Relaxed structures: amorphous SiO2/HfO2 with an oxide layer of 75% Y and 25% Ag

Each slab has the added oxide between SiO2 below and HfO2 above. Learned potentials melted, quenched and relaxed it. DFT then relaxed only its middle, for up to 12 steps.

A slab (Ag2Hf24O106Si24Y6), relaxed in r2SCAN:
162
Lattice="10.5 0 0 0 10.5 0 0 0 29" pbc="T T F"
O 8.751 1.072 5.226
O 0.899 1.515 5.342
O 9.747 3.645 5.433
O 7.981 8.925 5.503
O 6.188 0.344 5.703
O 9.071 6.394 5.71
O 3.649 1.097 5.757
Si 9.928 2.061 5.813
Si 7.746 10.481 5.943
O 7.373 4.471 6.082
Si 8.949 4.845 6.215
Si 2.13 1.106 6.341
Si 8.864 7.868 6.385
O 10.311 8.581 6.464
Si 5.07 1.144 6.556
O 5.533 2.681 6.722
O 1.906 10.106 6.917
Si 6.373 3.944 7.232
O 9.815 1.931 7.442
O 8.029 0.079 7.548
O 2.064 2.247 7.474
O 5.334 5.141 7.573
Si 0.784 9.171 7.601
O 9.45 4.824 7.772
O 8.181 7.773 7.869
O 4.922 0.519 8.056
O 1.421 7.861 8.286
Si 9.256 0.728 8.381
O 7.304 3.575 8.526
O 10.433 10.126 8.613
O 3.167 4.187 8.723
Si 4.35 5.271 8.842
Si 2.384 2.801 8.938
O 3.718 6.763 8.921
Si 8.555 4.487 9.099
Si 2.236 7.192 9.467
Si 8.254 7.506 9.475
Si 4.64 0.761 9.652
O 3.476 1.886 9.717
O 1.022 2.699 9.722
O 7.972 5.888 9.749
O 8.687 1.337 9.751
O 1.583 5.795 10.015
O 9.691 7.903 10.131
O 6.116 1.104 10.162
O 7.052 8.289 10.213
O 4.968 5.025 10.334
O 9.485 4.017 10.359
O 1.844 8.225 10.698
O 4.17 10.109 10.706
Si 7.442 1.688 10.791
Si 0.18 3.101 10.998
O 7.2 3.235 11.079
Si 0.317 8.092 11.313
Si 1.526 5.552 11.627
Si 4.609 5.648 11.806
O 5.194 7.147 11.777
Si 6.534 8.089 11.763
O 10.376 1.805 11.895
O 1.045 4.066 11.969
O 0.373 6.601 12.083
O 7.916 1.013 12.2
O 3.03 5.743 12.209
Y 7.517 4.859 12.28
Si 4.604 10.277 12.33
O 6.078 9.486 12.405
O 7.702 7.214 12.494
O 10.437 9.021 12.54
O 4.574 1.323 12.766
O 5.401 4.762 12.898
Ag 1.63 0.156 13.025
Si 9.178 1.591 13.029
O 8.825 3.227 13.343
O 3.653 9.464 13.377
Y 9.468 7.425 13.953
O 9.695 0.766 14.257
Y 4.608 2.956 14.34
O 0.088 5.661 14.515
Ag 3.869 7.351 14.565
O 7.834 5.538 14.705
Hf 9.408 4.269 14.951
O 2.044 0.861 15.46
O 2.901 3.374 15.545
O 5.29 1.401 15.566
Y 3.855 10.251 15.575
O 9.353 8.3 15.818
O 2.117 8.456 15.776
Y 0.335 10.098 15.785
O 6.019 4.123 15.947
Si 6.679 5.591 15.938
O 5.755 6.909 15.856
O 9.595 2.998 16.318
Hf 2.23 2.38 17.07
O 7.578 5.906 17.34
O 4.155 8.955 17.409
O 0.445 0.938 17.619
O 3.683 0.968 17.589
Y 5.588 2.284 17.589
Hf 2.201 7.684 17.606
O 0.474 6.386 17.657
O 7.383 8.682 17.715
O 0.454 8.905 17.702
O 7.662 1.238 17.84
O 3.884 6.411 17.784
Hf 9.259 7.782 17.829
Hf 5.609 7.708 17.941
Hf 9.44 2.248 18.146
O 3.566 3.453 18.212
O 0.863 3.437 18.277
O 5.95 3.953 19.012
O 9.029 3.89 19.212
Hf 4.072 5.019 19.206
Hf 0.391 5.107 19.201
Hf 7.408 10.213 19.216
Hf 3.926 10.288 19.234
Hf 7.469 5.116 19.298
O 2.33 8.91 19.264
Hf 0.584 10.198 19.307
O 9.197 9.128 19.37
O 5.646 9.081 19.463
O 5.651 1.071 19.638
O 5.785 6.419 19.636
O 9.18 6.422 19.614
O 2.203 5.921 19.706
O 2.195 0.95 19.783
O 9.373 1.061 19.795
O 0.475 5.135 21.376
O 3.967 5.128 21.373
O 7.468 5.129 21.371
O 0.467 10.385 21.371
O 3.969 10.38 21.368
O 7.473 10.379 21.369
O 0.47 2.413 21.562
O 3.97 2.406 21.565
O 7.472 2.405 21.565
O 0.472 7.661 21.564
O 3.97 7.655 21.567
O 7.472 7.655 21.566
Hf 2.218 1.294 21.851
Hf 5.72 1.292 21.852
Hf 9.222 1.293 21.854
Hf 2.22 6.542 21.859
Hf 5.72 6.542 21.856
Hf 9.222 6.544 21.855
Hf 0.471 3.879 22.957
Hf 3.969 3.877 22.956
Hf 7.471 3.877 22.954
Hf 0.471 9.131 22.955
Hf 3.971 9.128 22.953
Hf 7.472 9.128 22.954
O 2.22 5.172 23.335
O 5.719 5.17 23.329
O 9.218 5.171 23.326
O 2.219 10.423 23.323
O 5.72 10.421 23.325
O 9.219 10.421 23.329
O 2.218 2.729 23.38
O 5.721 2.729 23.379
O 9.222 2.73 23.382
O 2.22 7.982 23.383
O 5.721 7.98 23.379
O 9.222 7.98 23.382

A slab (Ag2Hf24O106Si24Y6), relaxed in r2SCAN:
162
Lattice="10.5 0 0 0 10.5 0 0 0 30" pbc="T T F"
O 8.5 3.417 5.434
O 6.526 1.433 5.953
Si 7.221 2.867 6.354
O 3.839 0.305 6.522
O 5.876 3.805 6.567
Si 9.366 3.855 6.824
Si 5.399 0.698 6.919
O 0.466 3.497 7.044
O 9.153 5.465 6.976
O 6.089 9.77 7.187
O 1.533 9.385 7.374
Si 2.679 0.043 7.67
O 8.234 2.994 7.706
O 3.312 3.668 7.667
O 7.688 7.738 7.764
O 1.906 1.447 7.902
Si 4.943 3.433 7.878
Si 1.785 3.06 7.969
O 5.182 1.82 8.109
Si 8.811 6.591 8.097
O 10.291 7.312 8.289
Si 6.584 8.789 8.354
Si 1.046 8.331 8.552
O 2.461 7.602 8.996
O 5.242 8.067 8.977
O 3.459 9.999 9.016
O 5.672 4.279 9.057
O 8.081 5.749 9.295
O 7.314 9.8 9.403
O 1.367 3.552 9.465
Si 3.756 8.474 9.548
O 0.505 9.265 9.766
Si 6.969 4.735 9.882
O 7.446 3.265 10.384
Si 7.986 10.355 10.754
O 9.127 1.03 10.899
O 6.402 5.691 11.018
Si 1.258 3.727 11.058
O 3.8 8.51 11.19
O 6.691 0.693 11.325
Si 0.026 9.062 11.326
O 1.011 5.261 11.417
O 8.854 9.131 11.419
Si 6.776 2.303 11.501
O 10.45 3.027 11.668
O 2.601 3.08 11.705
O 0.468 7.632 11.848
O 5.338 2.842 11.988
Si 9.404 1.979 12.217
O 4.118 5.127 12.202
O 0.786 10.095 12.309
Si 5.581 5.781 12.371
Si 3.901 3.533 12.525
Si 0.347 6.199 12.573
O 7.917 2.553 12.682
O 5.588 7.378 12.695
Si 4.258 8.346 12.763
O 9.319 6 13.053
O 6.477 5.161 13.538
O 9.943 1.332 13.585
O 4.75 9.644 13.573
O 3.171 7.628 13.679
Si 0.764 0.293 13.79
O 1.274 5.995 13.889
O 3.984 3.265 14.084
O 2.037 1.101 14.246
Y 7.616 7.015 14.177
O 6.135 1.1 14.442
Y 6.28 3.143 14.4
O 7.19 9.126 14.631
Ag 9.629 4.577 14.729
Si 5.868 10.081 14.717
Si 2.383 6.747 14.822
O 0.156 9.964 15.068
O 3.254 5.665 15.637
O 0.671 3.443 15.671
O 6.146 6.947 15.803
O 1.63 7.784 15.808
Ag 2.975 9.995 15.814
O 8.077 3.045 15.864
Y 2.687 3.146 15.941
O 8.837 7.395 16.089
Y 10.192 1.661 16.191
O 5.435 9.791 16.312
O 5.573 3.631 16.473
Hf 10.428 8.581 16.632
Hf 7.138 8.499 16.797
O 1.841 1.338 16.979
Si 6.969 2.983 17.061
O 8.802 9.848 17.133
Y 4.896 5.841 17.241
O 6.834 1.429 17.468
O 3.076 4.293 18.178
O 0.117 7.116 18.212
O 7.376 3.971 18.283
O 6.834 6.988 18.263
O 0.556 9.583 18.327
O 9.98 1.707 18.354
O 3.369 6.941 18.394
O 0.078 4.498 18.524
O 3.501 9.673 18.48
Hf 5.25 0.291 18.61
Y 8.785 5.82 18.569
O 6.868 9.483 18.627
Hf 1.96 0.532 18.805
Hf 1.701 5.822 18.809
O 3.869 1.708 18.906
Hf 8.374 0.579 18.983
O 6.481 1.379 19.823
Hf 10.39 3.132 19.989
Hf 3.37 3.34 19.975
Hf 3.509 8.25 20.043
Hf 0.042 8.444 20.033
O 1.635 2.084 20.073
O 8.756 7.335 20.124
Hf 6.803 8.091 20.145
Hf 7.056 3.237 20.207
O 1.673 7.219 20.306
O 8.742 2.043 20.41
O 5.207 4.127 20.42
O 5.147 7.125 20.4
O 8.922 9.848 20.441
O 1.791 4.607 20.5
O 8.699 4.565 20.506
O 5.154 9.705 20.458
O 1.747 9.786 20.547
O 3.485 3.361 22.186
O 6.981 3.365 22.189
O 10.487 3.368 22.184
O 3.486 8.612 22.177
O 6.986 8.616 22.181
O 10.486 8.618 22.185
O 3.487 0.639 22.379
O 6.988 0.644 22.374
O 10.487 0.644 22.371
O 3.486 5.887 22.373
O 6.987 5.891 22.376
O 10.485 5.895 22.382
Hf 1.733 4.776 22.668
Hf 5.236 4.772 22.667
Hf 8.737 4.779 22.669
Hf 1.736 10.027 22.663
Hf 5.238 10.026 22.663
Hf 8.737 10.027 22.664
Hf 3.487 2.11 23.77
Hf 6.987 2.109 23.769
Hf 10.488 2.111 23.766
Hf 3.487 7.36 23.761
Hf 6.987 7.363 23.764
Hf 10.487 7.365 23.77
O 1.732 3.403 24.142
O 5.232 3.405 24.146
O 8.738 3.403 24.14
O 1.738 8.655 24.136
O 5.235 8.655 24.135
O 8.736 8.657 24.137
O 1.735 0.961 24.192
O 5.239 0.963 24.191
O 8.738 0.962 24.192
O 1.738 6.214 24.193
O 5.236 6.213 24.187
O 8.734 6.215 24.198

A slab (Ag2Hf24O106Si24Y6), relaxed in r2SCAN:
162
Lattice="10.5 0 0 0 10.5 0 0 0 29" pbc="T T F"
O 1.021 2.878 5.277
O 8.848 3.365 5.256
O 9.662 0.844 5.407
O 3.728 3.622 5.442
O 8.934 8.699 5.404
O 1.872 5.429 5.463
O 8.555 5.945 5.486
O 5.6 1.878 5.745
O 6.349 4.383 5.738
Si 10.038 2.383 5.796
Si 2.183 3.877 5.872
Si 7.954 4.515 6.003
O 3.03 7.819 6.09
Si 8.817 10.15 6.139
Si 5.149 3.364 6.19
Si 9.135 7.288 6.205
O 4.617 9.996 6.259
O 7.244 10.468 6.255
Si 1.817 6.752 6.418
O 0.26 7.228 6.383
Si 5.798 0.552 6.635
Si 4.233 8.568 6.925
O 5.679 7.827 7.12
O 10.024 2.492 7.424
O 2.139 3.711 7.493
O 8.171 4.303 7.618
O 8.223 7.359 7.564
O 9.385 9.998 7.64
O 4.959 3.397 7.818
O 2.187 6.271 7.93
O 5.723 0.973 8.217
Si 6.803 7.678 8.289
Si 9.48 3.697 8.366
O 3.749 8.803 8.439
O 1.15 9.013 8.437
O 0.044 4.913 8.469
Si 1.66 4.864 8.525
O 6.886 9.201 8.806
Si 10.202 9.527 8.921
Si 5.053 2.387 9.011
Si 2.439 8.697 9.409
Si 6.532 0.013 9.584
O 6.608 6.786 9.617
O 3.716 1.929 9.669
O 10.32 0.401 9.848
O 7.845 0.844 9.797
O 9.321 2.983 9.811
O 9.558 8.344 9.798
O 6.23 2.956 9.954
O 2.053 4.464 10.002
O 2.369 7.31 10.248
Si 9.198 1.459 10.445
O 2.341 9.782 10.669
O 5.504 10.457 10.748
O 4.47 4.618 10.869
Si 5.878 3.915 11.228
Si 2.95 4.308 11.329
Si 6.768 6.687 11.289
Si 9.67 7.909 11.356
O 7 5.033 11.504
Y 3.844 0.999 11.563
O 0.213 6.683 11.596
Si 1.831 6.877 11.733
O 8.192 7.432 11.755
O 9.096 1.588 12.036
O 2.732 2.927 12.096
O 5.556 7.242 12.106
O 10.426 9.215 12.089
Si 1.552 9.546 12.188
O 2.492 5.539 12.294
O 5.507 2.798 12.36
O 2.154 8.127 12.717
O 2.173 0.317 12.91
Ag 9.728 3.595 12.872
Ag 4.654 6.683 13.935
Si 5.685 2.603 14.008
O 6.348 1.174 14.127
Y 2.002 2.286 14.148
Y 8.51 0.869 14.278
O 0.617 3.939 14.542
O 0.173 1.119 14.561
O 6.334 3.958 14.588
O 4.193 2.72 14.755
O 8.559 2.601 15.572
O 3.801 5.845 15.727
O 9.101 9.896 15.903
Hf 4.908 4.343 16.001
O 2.076 9.573 16.013
Hf 10.366 3.247 16.222
Hf 0.461 0.134 16.261
O 1.647 2.01 16.33
O 9.804 1.499 17.536
O 6.379 4.44 17.464
O 6.71 0.604 17.709
Y 7.708 2.478 17.747
O 3.853 3.868 17.708
O 1.211 4.074 17.691
O 9.162 4.344 17.657
O 6.611 7.464 17.693
Y 7.856 9.247 17.726
O 9.196 7.349 17.784
O 4.029 7.764 17.761
Hf 2.909 9.415 17.83
O 3.929 0.769 17.854
Y 2.566 6.05 17.921
Hf 2.516 2.301 18.239
Hf 7.757 5.912 18.194
O 1.394 0.295 18.347
O 1.445 8.064 18.292
Hf 5.36 0.624 19.317
Hf 10.314 0.922 19.439
O 6.264 2.505 19.444
Hf 5.136 4.159 19.407
Hf 10.437 4.217 19.366
Hf 10.378 7.551 19.354
Hf 5.266 7.67 19.352
O 1.028 5.874 19.538
O 6.399 9.35 19.546
O 9.411 9.511 19.566
O 1.1 2.501 19.689
O 6.374 5.846 19.672
O 3.828 5.888 19.739
O 9.005 2.485 19.797
O 3.832 9.44 19.807
O 3.769 2.497 19.879
O 9.014 5.861 19.85
O 4.959 0.696 21.497
O 10.206 0.693 21.478
O 4.957 4.194 21.497
O 10.207 4.188 21.481
O 4.96 7.69 21.496
O 10.207 7.693 21.48
O 2.431 0.692 21.684
O 7.678 0.689 21.681
O 2.433 4.188 21.687
O 7.678 4.19 21.675
O 2.433 7.693 21.686
O 7.678 7.689 21.672
Hf 3.549 2.44 21.983
Hf 8.796 2.44 21.959
Hf 3.55 5.941 21.98
Hf 8.797 5.94 21.959
Hf 3.547 9.443 21.979
Hf 8.795 9.439 21.958
Hf 0.954 0.69 23.067
Hf 6.214 0.688 23.079
Hf 0.958 4.187 23.069
Hf 6.214 4.189 23.076
Hf 0.958 7.691 23.067
Hf 6.216 7.687 23.074
O 10.164 2.439 23.434
O 10.165 5.941 23.434
O 10.162 9.445 23.433
O 2.106 2.437 23.504
O 4.92 2.444 23.456
O 7.362 2.441 23.492
O 2.105 5.94 23.496
O 4.918 5.941 23.456
O 7.363 5.94 23.49
O 2.104 9.44 23.5
O 4.918 9.443 23.451
O 7.362 9.434 23.493

A slab (Ag2Hf24O106Si24Y6), relaxed in r2SCAN:
162
Lattice="10.5 0 0 0 10.5 0 0 0 29" pbc="T T F"
O 0.058 4.29 5.118
O 0.013 8.662 5.11
O 9.067 2.102 5.227
O 8.322 10.027 5.189
O 1.52 6.485 5.361
O 8.272 7.332 5.384
O 2.578 8.879 5.45
O 6.614 1.457 5.508
O 2.605 4.09 5.483
O 8.034 4.657 5.581
Si 9.26 3.594 5.787
Si 1.286 8.006 5.839
Si 9.034 8.709 5.76
Si 8.101 0.973 5.863
Si 1.323 4.971 5.858
O 4.821 10.1 5.874
O 4.25 2.17 5.967
O 4.728 7.453 6.004
O 4.949 4.838 6.306
Si 3.943 8.838 6.3
Si 5.319 1.043 6.363
Si 3.852 3.66 6.396
Si 8.076 6.075 6.388
Si 5.199 6.271 7.01
O 6.773 6.34 7.271
O 9.481 3.463 7.404
O 9.126 8.83 7.384
O 8.233 0.871 7.486
O 1.112 4.947 7.486
O 9.29 6.03 7.469
O 1.049 8.034 7.451
O 3.565 8.89 7.879
O 5.707 0.946 7.954
O 3.523 3.583 7.956
Si 10.117 4.784 8.108
Si 10.39 8.672 8.387
O 4.507 6.543 8.458
Si 7.152 0.854 8.705
O 1.491 1.993 8.733
O 0.239 10.169 8.984
Si 3.845 7.87 9.115
Si 2.766 2.882 9.163
O 7.369 9.924 9.483
Si 0.588 1.072 9.704
O 10.214 4.675 9.701
O 10.349 7.742 9.72
O 3.718 1.723 9.829
O 7.315 1.963 9.857
O 2.478 7.691 9.935
O 9.822 1.928 10.201
O 2.228 3.967 10.233
O 4.906 8.421 10.218
Si 1.1 7.534 10.766
Si 0.835 4.524 10.899
O 1.498 0.918 11.057
Si 8.449 1.895 11.05
Si 7.445 9.71 11.086
Si 3.103 1.107 11.19
O 1.13 6.054 11.407
O 8.501 0.326 11.716
O 7.846 8.336 11.745
Si 4.796 9.149 11.653
O 3.468 10.095 11.674
O 6.023 10.213 11.751
O 0.958 8.53 12.028
O 3.679 2.166 12.245
O 0.419 3.795 12.24
O 7.985 2.775 12.268
O 4.605 8.249 12.961
Y 9.471 8.731 13.137
O 9.636 6.649 13.731
Y 2.444 8.98 13.732
Si 3.388 2.357 13.813
Y 6.93 1.817 13.893
O 2.678 3.741 14.11
Y 0.796 4.883 14.067
O 2.8 0.893 14.298
O 4.836 2.374 14.623
O 2.112 6.931 14.746
O 0.523 9.483 14.716
Y 5.943 8.282 14.827
O 5.999 -0.001 14.868
Si 8.834 6.116 15.037
Ag 0.462 1.255 15.092
O 9.074 4.519 15.055
O 8.403 9.04 15.106
O 7.263 6.462 15.196
O 8.379 1.722 15.405
Ag 4.427 4.588 15.357
O 3.722 9.111 15.596
Hf 4.222 0.625 15.924
O 0.671 3.46 15.91
O 4.879 6.606 15.978
O 9.613 6.749 16.323
Hf 10.125 8.652 16.339
Hf 2.997 7.204 16.48
Y 7.462 0.007 16.733
Hf 9.23 3.215 16.718
O 2.97 1.858 16.93
O 7.014 4.144 17.043
O 6.302 8.516 17.146
O 5.632 1.196 17.199
Hf 6.572 6.156 17.196
O 1.347 8.154 17.322
O 2.757 5.285 17.457
Hf 1.804 3.244 17.605
O 9.361 9.835 17.73
O 8.2 1.772 18.036
O 0.223 2.04 17.977
O 9.715 4.502 18.131
Hf 6.359 2.753 18.317
O 3.675 8.497 18.259
O 7.803 6.852 18.536
O 5.211 6.342 18.701
O 4.663 3.423 19.031
Hf 5.512 8.518 19.015
Hf 9.696 0.788 19.169
Hf 1.898 8.36 19.31
Hf 3.701 5.135 19.37
Hf 9.291 5.906 19.432
O 6.226 10.251 19.504
O 2.054 3.752 19.631
O 0.902 10.089 19.589
O 0.266 7.143 19.716
O 7.243 3.61 19.89
O 2.653 6.64 20.237
O 8.339 0.968 20.713
O 0.235 1.628 20.886
O 3.112 9.249 20.882
O 10.407 4.847 21.057
O 8.184 5.913 21.138
O 8.356 8.743 21.194
O 4.767 5.127 21.255
O 5.671 8.501 21.336
Hf 1.275 3.296 21.5
Hf 6.259 3.608 21.521
Hf 1.56 10.45 21.535
Hf 6.701 10.347 21.603
O 5.564 1.687 21.676
Hf 1.167 6.557 21.757
O 0.709 8.526 21.872
O 2.587 1.846 22.027
Hf 6.838 7.03 22.283
Hf 9.258 1.532 22.446
O 2.203 4.752 22.506
O 7.892 3.027 22.567
Hf 9.047 4.84 22.663
Hf 4.046 8.667 22.739
Hf 9.431 8.81 22.904
O 6.769 5.103 22.97
O 2.75 7.08 22.965
O 0.079 0.082 23.056
Hf 4.173 1.437 23.109
O 10.355 3.22 23.089
Hf 4.057 5.34 23.069
O 10.13 6.5 23.149
O 8.081 10.488 23.111
O 5.365 10.247 23.229
O 2.852 10.229 23.268
O 5.135 7.053 23.502
O 4.504 3.387 23.584
O 7.897 7.788 23.676

A slab (Ag2Hf24O106Si24Y6), relaxed in r2SCAN:
162
Lattice="10.5 0 0 0 10.5 0 0 0 29" pbc="T T F"
O 4.976 3.59 5.283
O 7.311 4.863 5.334
O 5.118 6.359 5.343
O 6.064 8.851 5.395
O 5.819 0.955 5.484
O 8.28 0.032 5.615
O 8.697 2.614 5.589
O 0.345 1.408 5.661
O 3.318 1.573 5.761
Si 5.746 4.946 5.799
Si 4.845 2.131 6.035
O 3.46 8.271 5.998
Si 6.719 10.214 6.019
Si 8.514 4.124 6.146
O 9.864 5.05 6.092
Si 5.002 7.804 6.072
Si 9.296 1.217 6.165
Si 1.825 1.175 6.339
O 1.703 10.051 6.344
O 1.164 7.209 6.55
Si 2.095 8.552 6.824
Si 0.31 5.913 7.124
O 5.679 4.941 7.432
O 5.481 2.404 7.545
O 1.847 2.175 7.627
O 7.958 3.794 7.643
O 5.318 7.782 7.672
O 6.62 9.999 7.657
O 9.252 0.925 7.794
O 1.253 4.799 7.856
Si 6.4 3.652 8.116
O 9.771 6.56 8.149
O 2.117 8.838 8.423
Si 1.799 3.466 8.605
Si 5.643 9.071 8.606
O 8.858 8.914 8.823
O 4.357 10.012 8.924
O 3.316 4.007 9.072
Si 8.971 0.021 9.196
O 7.472 6.587 9.222
Si 8.933 7.332 9.246
O 2.242 0.74 9.482
Si 2.868 9.776 9.494
O 5.977 3.68 9.678
O 0.981 2.91 9.923
O 6.01 8.476 10.045
O 10.258 0.446 10.082
Ag 5.701 1.281 10.056
Si 4.518 4.41 10.121
O 7.745 0.372 10.274
O 5.03 5.968 10.272
Si 1.05 1.335 10.395
Si 6.363 6.91 10.374
O 9.541 7.115 10.716
O 2.895 9.39 11.053
O 4.041 3.827 11.518
O 4.183 1.161 11.712
O 7.138 6.931 11.8
O 1.542 1.044 11.934
O 8.711 9.18 11.934
Si 8.685 7.569 12.05
Si 7.723 10.457 12.027
Si 2.958 0.148 12.155
Si 4.433 2.61 12.572
O 6.337 9.925 12.667
O 8.366 1.199 12.809
O 5.958 2.832 12.951
O 9.904 4.017 13.274
O 9.298 7.127 13.405
O 3.147 9.905 13.548
O 3.271 2.478 13.626
Y 7.999 3.197 13.574
Y 1.335 3.341 14.037
O 1.847 5.405 14.345
Y 5.248 9.176 14.414
Y 10.06 5.792 14.828
O 7.79 5.156 14.96
O 3.529 7.66 15.266
Y 1.89 9.248 15.361
Ag 8.528 0.102 15.499
O 5.207 5.065 15.527
O 6.298 0.042 15.732
Hf 3.202 5.751 15.737
O 0.134 3.791 15.847
Si 6.598 5.889 15.757
O 6.296 7.506 15.798
O 0.216 0.231 15.852
O 2.946 3.521 15.917
O 0.551 7.551 15.869
O 3.476 0.574 15.977
Si 3.074 2.043 16.484
O 1.815 5.684 17.426
O 6.94 5.733 17.416
Hf 5.473 0.352 17.481
O 1.751 1.946 17.485
O 1.676 9.238 17.627
O 4.237 2.172 17.683
O 9.719 5.693 17.668
O 4.337 9.086 17.673
Hf 0.258 0.362 17.839
Hf 0.4 3.934 17.753
O 4.335 5.89 17.784
Hf 0.471 7.436 17.845
O 9.612 9.072 17.798
O 9.708 2.197 17.85
Y 5.621 3.922 17.949
O 6.789 1.815 18.106
Hf 5.666 7.554 18.061
O 6.73 9.466 18.298
Hf 8.346 5.655 19.203
Hf 2.998 9.205 19.241
Hf 8.336 2.313 19.284
O 1.864 3.869 19.266
Hf 2.983 5.653 19.254
Hf 8.357 9.006 19.324
Hf 2.925 2.087 19.371
O 7.18 4.029 19.41
O 7.132 7.287 19.431
O 1.887 7.402 19.381
O 1.711 0.431 19.503
O 4.33 0.436 19.666
O 9.275 0.4 19.662
O 4.335 3.919 19.738
O 9.666 3.975 19.69
O 9.655 7.367 19.719
O 4.413 7.504 19.747
O 3.196 2.177 21.393
O 8.447 2.172 21.392
O 3.198 5.67 21.388
O 8.445 5.674 21.388
O 3.195 9.186 21.385
O 8.444 9.185 21.384
O 0.471 2.175 21.591
O 5.721 2.171 21.582
O 0.468 5.672 21.585
O 5.719 5.668 21.588
O 0.469 9.176 21.581
O 5.718 9.171 21.585
Hf 4.602 0.422 21.874
Hf 9.852 0.425 21.876
Hf 4.603 3.918 21.879
Hf 9.855 3.921 21.88
Hf 4.608 7.42 21.875
Hf 9.856 7.425 21.872
Hf 1.939 2.173 22.979
Hf 7.186 2.169 22.974
Hf 1.941 5.672 22.97
Hf 7.191 5.668 22.973
Hf 1.94 9.176 22.969
Hf 7.191 9.173 22.97
O 3.229 0.425 23.347
O 8.478 0.421 23.349
O 8.478 3.924 23.348
O 3.232 7.425 23.34
O 8.483 7.426 23.341
O 0.787 0.422 23.403
O 6.035 0.422 23.399
O 0.79 3.926 23.405
O 3.231 3.923 23.351
O 6.038 3.917 23.404
O 0.793 7.424 23.393
O 6.044 7.42 23.4

A slab (Ag2Hf24O106Si24Y6), relaxed in r2SCAN:
162
Lattice="10.5 0 0 0 10.5 0 0 0 30" pbc="T T F"
O 4.485 0.013 5.327
O 4.401 7.62 5.389
O 4.502 2.638 5.873
Si 3.951 9.093 5.926
O 2.312 8.982 5.967
O 3.802 5.15 6.069
Si 5.057 1.201 6.324
O 6.688 1.162 6.489
O 2.048 3.235 6.701
Si 3.596 3.694 6.717
Si 4.222 6.594 6.67
O 0.42 6.954 7.104
Si 1.615 8.083 7.176
O 10.227 4.294 7.326
O 8.996 0.065 7.376
O 5.656 6.439 7.412
O 4.698 9.013 7.389
O 8.428 6.353 7.602
O 2.917 7.122 7.585
Si 7.608 0.792 7.805
O 4.47 0.941 7.841
Si 0.862 3.185 7.801
Si 9.959 5.845 7.843
O 0.477 1.61 7.984
O 0.916 9.347 7.977
Si 10.395 0.1 8.238
O 4.059 3.789 8.265
Si 6.963 6.134 8.304
Si 5.059 10.08 8.537
O 6.933 4.547 8.595
O 8.03 2.126 8.676
O 6.671 10.283 8.704
O 1.39 3.783 9.228
O 10.224 5.856 9.43
Si 7.266 3.307 9.544
Si 4.324 3.391 9.808
O 7.015 6.77 9.789
O 10.091 10.4 9.8
O 5.791 2.702 10.014
O 4.712 9.808 10.076
Si 0.9 5.015 10.154
O 2.072 6.114 10.3
O 3.257 2.312 10.359
O 4.339 4.833 10.623
O 8.077 3.804 10.804
O 8.479 8.605 10.806
O 3.984 7.652 10.875
Si 3.491 6.143 11.08
Si 9.943 0.682 11.207
O 0.7 1.722 11.168
Si 7.783 7.203 11.188
Ag 0.359 8.266 11.166
Y 6.829 9.909 11.325
O 2.622 10.409 11.343
O 8.402 1.162 11.38
Si 2.312 1.505 11.412
O 0.448 4.609 11.633
Si 3.721 9.16 11.62
O 8.918 6.267 11.919
O 6.607 7.587 12.213
O 10.197 10.211 12.504
O 4.954 9.604 12.585
Si 10.101 5.499 12.712
O 3.186 5.882 12.693
O 2.622 2.255 12.801
Y 8.059 3.014 12.754
O 2.565 8.393 12.791
O 0.637 6.608 13.38
Si 2.261 6.992 13.543
O 7.727 9.899 13.537
O 9.508 4.421 13.743
Ag 4.741 4.686 13.814
Si 9.223 10.46 13.831
O 9.125 1.569 14.058
Y 6.189 8.438 14.21
O 6.591 3.612 14.255
Si 2.417 2.496 14.382
O 1.889 3.995 14.781
O 1.292 1.44 14.942
O 3.867 2.31 15.024
O 7.787 7.049 14.981
O 2.656 6.831 15.092
O 9.987 9.689 15.057
Y 10.178 3.012 15.47
O 4.659 9.758 15.671
Si 6.743 3.245 15.837
O 5.232 7.097 15.758
Y 9.535 7.664 16.06
O 6.242 1.763 16.17
Hf 4.414 1.062 16.432
O 8.245 3.268 16.421
Hf 0.767 0.136 16.532
Hf 2.224 5.23 16.543
O 5.969 4.402 16.72
Hf 6.908 6.371 16.729
Hf 3.879 8.202 16.745
O 2.034 9.038 16.893
O 0.645 6.446 16.996
O 9.945 1.395 17.123
O 0.769 3.929 17.145
O 2.396 1.14 17.327
O 8.71 5.709 17.335
O 7.684 8.177 17.356
O 3.369 3.941 17.666
O 2.97 6.761 17.848
O 10.15 9.041 17.777
O 6.987 0.235 18.444
O 4.662 1.583 18.358
Y 8.225 2.024 18.435
Hf 10.169 4.975 18.428
O 6.004 6.261 18.546
O 4.613 8.982 18.526
Hf 1.25 7.958 18.564
Hf 5.074 4.415 18.708
Hf 2.664 2.277 18.998
Hf 8.311 9.266 18.953
Hf 5.351 0.085 19.622
O 9.385 3.512 19.552
O 0.092 6.543 19.566
O 6.441 3.316 19.673
O 9.222 0.368 19.762
O 1.47 4.163 19.796
O 4.039 5.725 19.933
Hf 5.085 7.431 20.028
O 1.122 9.008 20.152
O 1.297 1.594 20.313
O 3.962 3.282 20.287
O 6.589 9.013 20.337
O 3.662 0.73 20.465
O 9.032 8.307 20.677
Hf 0.128 3.102 21.15
O 3.788 8.3 21.198
Hf 2.816 4.842 21.312
Hf 10.226 10.096 21.441
Hf 5.56 3.091 21.631
Hf 10.294 6.743 21.609
O 6.207 6.816 21.6
O 6.343 1.05 21.715
O 1.798 6.42 21.86
Hf 2.701 1.329 22.095
O 9.891 4.753 22.141
O 9.85 1.585 22.238
Hf 7.564 8.372 22.176
O 1.949 3.257 22.267
O 7.371 3.46 22.433
O 4.583 4.881 22.369
O 1.416 10.384 22.399
O 0.329 8.295 22.646
Hf 2.421 8.453 22.65
O 8.506 10.051 22.794
O 4.418 2.071 22.919
O 8.627 6.794 22.883
Hf 5.457 0.136 23.332
Hf 8.139 1.71 23.353
Hf 5.225 6.594 23.392
O 3.538 10.185 23.351
O 6.023 8.665 23.503
Hf 8.264 4.837 23.567
O 3.471 7.325 23.894
O 6.609 5.595 24.366
O 6.697 1.018 24.523
O 8.862 3.181 24.472
